Relaxed crystal structures

Np2Te3 (R-3m), relaxed in r2SCAN+rVV10:
{"group": "R-3m", "cell": {"a": 4.483, "c": 31.717}, "sites": [["Np", "6c", 0, 0, 0.3966], ["Te", "3a", 0, 0, 0], ["Te", "6c", 0, 0, 0.2189]]}

Ta2Te3 (R-3m), relaxed in r2SCAN+rVV10:
{"group": "R-3m", "cell": {"a": 3.546, "c": 33.858}, "sites": [["Ta", "6c", 0, 0, 0.2739], ["Te", "3a", 0, 0, 0], ["Te", "6c", 0, 0, 0.1143]]}

Ta2Te3 (P63/mmc), relaxed in r2SCAN+rVV10:
{"group": "P6_3/mmc", "cell": {"a": 3.627, "c": 21.667}, "sites": [["Ta", "4f", "1/3", "2/3", 0.6648], ["Te", "2c", "1/3", "2/3", 0.25], ["Te", "4f", "1/3", "2/3", 0.0801]]}

ThTe4 (P21/m), relaxed in r2SCAN+rVV10:
{"group": "P2_1/m", "cell": {"a": 10.231, "b": 4.32, "c": 8.807, "beta": 99.83}, "sites": [["Th", "2e", 0.1772, 0.25, 0.1693], ["Te", "2e", 0.8594, 0.25, 0.1018], ["Te", "2e", 0.8719, 0.25, 0.5787], ["Te", "2e", 0.6219, 0.25, 0.6596], ["Te", "2e", 0.4062, 0.25, 0.9473]]}

HfTe4 (P21/m), relaxed in r2SCAN+rVV10:
{"group": "P2_1/m", "cell": {"a": 11.449, "b": 3.988, "c": 14.212, "beta": 99.54}, "sites": [["Hf", "2e", 0.1813, 0.25, 0.4676], ["Hf", "2e", 0.689, 0.25, 0.0172], ["Te", "2e", 0.119, 0.25, 0.2509], ["Te", "2e", 0.1191, 0.25, 0.9646], ["Te", "2e", 0.2627, 0.25, 0.8285], ["Te", "2e", 0.4601, 0.25, 0.0979], ["Te", "2e", 0.6429, 0.25, 0.5707], ["Te", "2e", 0.7233, 0.25, 0.8098], ["Te", "2e", 0.7054, 0.25, 0.3916], ["Te", "2e", 1.0009, 0.25, 0.6049]]}
